Relaxed crystal structures

Ba2NpMoO6 (C2/m), relaxed in r2SCAN+U:
{"group": "C2/m", "cell": {"a": 10.418, "b": 5.978, "c": 5.976, "beta": 124.88}, "sites": [["Ba", "4i", 0.2506, 0, 0.751], ["Np", "2a", 0, 0, 0], ["Mo", "2d", 0, 0.5, 0.5], ["O", "4i", 0.2539, 0, 0.2902], ["O", "8j", 0.0183, 0.2508, 0.7691]]}
